Relaxed surfaces of BN (F-43m)

Miller indices refer to the conventional cell with roughly a = 3.6 Å. A slab's termination, or an adsorbate's site, needn't be the most stable one. Unless it was free, the lattice is the bulk crystal's, which may come from another functional.

A (110) slab (12 B and 12 N atoms), relaxed in r2SCAN:
24
Lattice="2.5525 0 0 0 3.6097 0 0 0 27.2186" pbc="T T F"
N 1.276 0.836 6.591
B 0 0.174 6.803
B 1.276 1.803 7.809
N 0 2.68 7.834
N 1.276 0.895 9.144
B 0 3.606 9.156
B 1.276 1.793 10.415
N 0 2.695 10.416
N 1.276 0.892 11.696
B 0 3.6 11.696
B 1.276 1.794 12.971
N 0 2.697 12.971
N 1.276 0.892 14.248
B 0 3.599 14.248
B 1.276 1.795 15.523
N 0 2.697 15.523
N 1.276 0.89 16.802
B 0 3.597 16.803
B 1.276 1.801 18.063
N 0 2.7 18.074
N 1.276 0.875 19.385
B 0 3.608 19.41
B 1.276 1.979 20.415
N 0 2.641 20.627

A (110) slab (24 B and 24 N atoms), relaxed in r2SCAN:
48
Lattice="2.5525 0 0 0 7.2195 0 0 0 28.4948" pbc="T T F"
N 1.276 0.848 6.579
B 0 0.165 6.735
B 1.276 2.153 7.313
N 0 6.035 7.401
N 0 2.765 7.694
B 1.276 5.479 7.863
B 0 3.59 8.966
N 1.276 4.522 9.031
N 1.276 0.799 9.267
B 0 0.133 9.438
B 1.276 1.824 10.388
N 0 2.711 10.359
B 1.276 5.37 10.401
N 0 6.245 10.43
N 1.276 0.892 11.725
B 0 3.581 11.656
N 1.276 4.478 11.669
B 0 7.212 11.74
B 1.276 1.786 12.98
N 0 2.686 12.959
B 1.276 5.386 12.96
N 0 6.29 12.979
B 0 3.588 14.228
N 1.276 4.489 14.231
N 1.276 0.88 14.264
B 0 7.197 14.267
B 1.276 1.776 15.535
N 0 2.681 15.516
B 1.276 5.396 15.515
N 0 6.296 15.535
N 1.276 0.868 16.826
B 0 3.602 16.755
N 1.276 4.502 16.77
B 0 7.191 16.839
B 1.276 1.761 18.094
N 0 2.636 18.065
B 1.276 5.434 18.107
N 0 6.321 18.136
B 0 3.742 19.057
N 1.276 4.409 19.228
N 1.276 0.912 19.464
B 0 7.2 19.529
B 1.276 1.869 20.632
N 0 6.375 20.801
N 0 2.425 21.094
B 1.276 5.763 21.182
B 0 3.775 21.76
N 1.276 4.457 21.916

A (331) slab (15 B and 15 N atoms), relaxed in r2SCAN with the first 10 atoms held:
30
Lattice="2.5525 0 0 1.2762 5.563 0 0 0 24.9808" pbc="T T F"
N 0 0 10.731
B 2.552 4.685 10.938
N 1.276 2.05 11.559
B 2.552 1.171 11.766
N 2.552 4.099 12.387
B 1.276 3.221 12.594
N 2.552 0.586 13.215
B 2.552 5.27 13.422
N 1.276 2.635 14.043
B 2.552 1.757 14.25
N 1.276 0.977 6.562
B 2.553 0.4 6.963
B 1.276 2.404 6.995
N 2.553 3.068 7.256
N 1.276 5.048 8.166
B 2.553 4.164 8.301
N 1.276 1.454 9.192
B 2.553 0.659 9.27
N 2.553 3.55 9.865
B 1.276 2.67 10.029
N 2.553 4.637 14.959
B 1.276 3.758 15.139
B 1.276 0.368 15.673
N 2.553 1.123 15.705
N 1.277 3.108 16.661
B 2.553 2.221 16.874
B 1.277 4.203 17.694
N 2.553 4.783 18.084
B 1.277 0.708 18.241
N 2.553 1.41 18.16
